Relaxed structures: P63/mmc Os(10-10) on Pm-3m Ti3InN(100)

3 cells of Os(10-10) on 2 of Ti3InN(100), with [0001] along [010]; the film is strained by +2.1% and −3.2% in the plane and +0.3% along its normal. The learned potential PET-MAD placed the film on the substrate, for up to three pairs of terminations. DFT then relaxed up to 6 Å on each side of the interface, with the rest of the substrate held and the rest of the film rigid, and the same atoms of each slab alone.

The interface (In6N6Os30Ti18), relaxed in r2SCAN+rVV10:
60
Lattice="4.1785 0 0 0 8.3571 0 0 0 36" pbc="T T F"
In 4.177 4.176 6.511
In 4.177 8.355 6.511
Ti 2.088 2.089 6.7
Ti 2.088 6.268 6.7
Ti 2.091 0.002 8.632
Ti 4.174 2.088 8.629
Ti 2.091 4.18 8.632
Ti 4.174 6.267 8.629
N 2.086 2.091 8.752
N 2.086 6.269 8.752
In 0.001 0.003 10.778
Ti 2.092 2.092 10.789
In 0.001 4.181 10.778
Ti 2.092 6.27 10.789
Ti 2.091 0.004 12.878
Ti 0.002 2.118 12.881
N 2.091 2.091 12.877
Ti 2.091 4.183 12.87
Ti 0.002 6.247 12.881
N 2.091 6.275 12.877
In 0.002 0.005 14.974
Ti 2.091 2.126 14.967
Ti 2.091 6.24 14.967
In 0.002 4.183 15.065
N 2.09 2.011 16.898
N 2.09 6.357 16.898
Ti 0.001 2.011 17.234
Ti 0.001 6.357 17.234
Ti 2.09 0.005 17.526
Ti 2.09 4.184 17.747
Os 0.001 0.006 19.246
Os 0.001 2.849 19.441
Os 0.001 5.521 19.441
Os 2.091 1.391 20.177
Os 2.091 6.979 20.177
Os 2.091 4.185 20.257
Os 0.001 1.394 21.749
Os 0.001 6.976 21.749
Os 0.001 4.185 21.855
Os 2.091 0.006 22.493
Os 2.091 2.757 22.573
Os 2.091 5.613 22.573
Os 0.001 0.006 24.122
Os 0.001 2.783 24.142
Os 0.001 5.587 24.142
Os 2.091 1.4 24.931
Os 2.091 4.185 24.931
Os 2.091 6.971 24.931
Os 0.001 1.397 26.535
Os 0.001 4.182 26.535
Os 0.001 6.968 26.535
Os 2.091 0.005 27.326
Os 2.091 2.791 27.326
Os 2.091 5.577 27.326
Os 0.001 0.007 28.892
Os 0.001 2.792 28.892
Os 0.001 5.578 28.892
Os 2.086 1.399 29.563
Os 2.086 4.185 29.563
Os 2.086 6.971 29.563

The strained slab of P63/mmc Os(10-10) alone (Os30), relaxed in r2SCAN+rVV10:
30
Lattice="4.1785 0 0 0 8.3571 0 0 0 23.04" pbc="T T F"
Os 0 0.009 6.451
Os 0 2.794 6.451
Os 0 5.58 6.451
Os 2.09 1.402 7.167
Os 2.09 4.187 7.167
Os 2.09 6.973 7.167
Os 0.001 1.401 8.737
Os 0.001 4.187 8.737
Os 0.001 6.973 8.737
Os 2.09 0.009 9.53
Os 2.09 2.794 9.53
Os 2.09 5.58 9.53
Os 0 0.009 11.115
Os 0 2.794 11.115
Os 0 5.58 11.115
Os 2.09 1.402 11.908
Os 2.09 4.188 11.908
Os 2.09 6.973 11.908
Os 0 1.399 13.512
Os 0 4.185 13.512
Os 0 6.97 13.512
Os 2.09 0.007 14.303
Os 2.09 2.793 14.303
Os 2.09 5.579 14.303
Os 0.001 0.009 15.869
Os 0.001 2.795 15.869
Os 0.001 5.58 15.869
Os 2.085 1.401 16.54
Os 2.085 4.187 16.54
Os 2.085 6.973 16.54

The interface (In6N6Os30Ti18), relaxed in r2SCAN+rVV10:
60
Lattice="4.1785 0 0 0 8.3571 0 0 0 35.84" pbc="T T F"
N 2.089 2.086 6.503
N 2.089 6.265 6.503
Ti 4.175 2.089 6.756
Ti 2.086 4.175 6.757
Ti 4.175 6.267 6.756
Ti 2.086 8.354 6.757
In 4.176 0.002 8.745
Ti 2.086 2.091 8.731
In 4.176 4.18 8.745
Ti 2.086 6.269 8.731
Ti 2.089 0.003 10.812
N 2.084 2.092 10.837
Ti 4.171 2.086 10.811
Ti 2.089 4.182 10.812
N 2.084 6.27 10.837
Ti 4.171 6.265 10.811
Ti 2.102 2.061 12.909
In 0.012 4.176 12.906
Ti 2.102 6.29 12.909
In 0.009 8.355 12.893
Ti 2.119 4.175 14.942
Ti 0.022 2.017 14.976
Ti 0.022 6.332 14.973
Ti 2.101 8.354 15.027
N 2.111 2.068 15.076
N 2.111 6.282 15.073
In 0.045 4.178 16.793
In 0.039 8.349 17.009
Ti 2.111 2.112 17.379
Ti 2.109 6.234 17.374
Os 3.96 1.424 19.27
Os 3.912 4.154 19.323
Os 3.961 6.89 19.263
Os 1.874 8.335 19.975
Os 1.857 2.775 20.07
Os 1.858 5.54 20.066
Os 3.959 8.334 21.549
Os 3.949 2.757 21.625
Os 3.95 5.556 21.621
Os 1.864 1.355 22.378
Os 1.861 4.157 22.422
Os 1.864 6.957 22.377
Os 3.952 1.367 23.978
Os 3.951 4.157 23.998
Os 3.953 6.946 23.977
Os 1.863 2.764 24.771
Os 1.863 5.55 24.771
Os 1.863 8.335 24.771
Os 3.951 2.761 26.376
Os 3.951 5.547 26.376
Os 3.951 8.332 26.376
Os 1.863 1.37 27.166
Os 1.863 4.155 27.166
Os 1.863 6.941 27.166
Os 3.952 1.371 28.733
Os 3.952 4.157 28.733
Os 3.952 6.943 28.733
Os 1.858 2.764 29.403
Os 1.858 5.549 29.403
Os 1.858 8.335 29.403
